Relaxed crystal structures

Ru2ZnSi (Fm-3m), relaxed in r2SCAN:
{"group": "Fm-3m", "cell": {"a": 5.881}, "sites": [["Ru", "8c", 0.25, 0.25, 0.25], ["Zn", "4a", 0, 0, 0], ["Si", "4b", 0.5, 0.5, 0.5]]}

Ru2GaGe (Fm-3m), relaxed in r2SCAN:
{"group": "Fm-3m", "cell": {"a": 5.997}, "sites": [["Ru", "8c", 0.25, 0.25, 0.25], ["Ga", "4a", 0, 0, 0], ["Ge", "4b", 0.5, 0.5, 0.5]]}

Ru2GeSi (Fm-3m), relaxed in r2SCAN:
{"group": "Fm-3m", "cell": {"a": 5.925}, "sites": [["Ru", "8c", 0.25, 0.25, 0.25], ["Si", "4a", 0, 0, 0], ["Ge", "4b", 0.5, 0.5, 0.5]]}

Ru4GaGe3 (Im-3m), relaxed in r2SCAN:
{"group": "Im-3m", "cell": {"a": 6.006}, "sites": [["Ru", "8c", 0.25, 0.25, 0.25], ["Ga", "2a", 0, 0, 0], ["Ge", "6b", 0, 0.5, 0.5]]}

Ru8GeSi7 (Pm-3m), relaxed in PBEsol:
{"group": "Pm-3m", "cell": {"a": 5.843}, "sites": [["Ru", "8g", 0.2521, 0.2521, 0.2521], ["Ge", "1a", 0, 0, 0], ["Si", "1b", 0.5, 0.5, 0.5], ["Si", "3c", 0, 0.5, 0.5], ["Si", "3d", 0.5, 0, 0]]}

Ru8GeSi7 (Pm-3m), relaxed in r2SCAN:
{"group": "Pm-3m", "cell": {"a": 5.852}, "sites": [["Ru", "8g", 0.2521, 0.2521, 0.2521], ["Ge", "1a", 0, 0, 0], ["Si", "1b", 0.5, 0.5, 0.5], ["Si", "3c", 0, 0.5, 0.5], ["Si", "3d", 0.5, 0, 0]]}
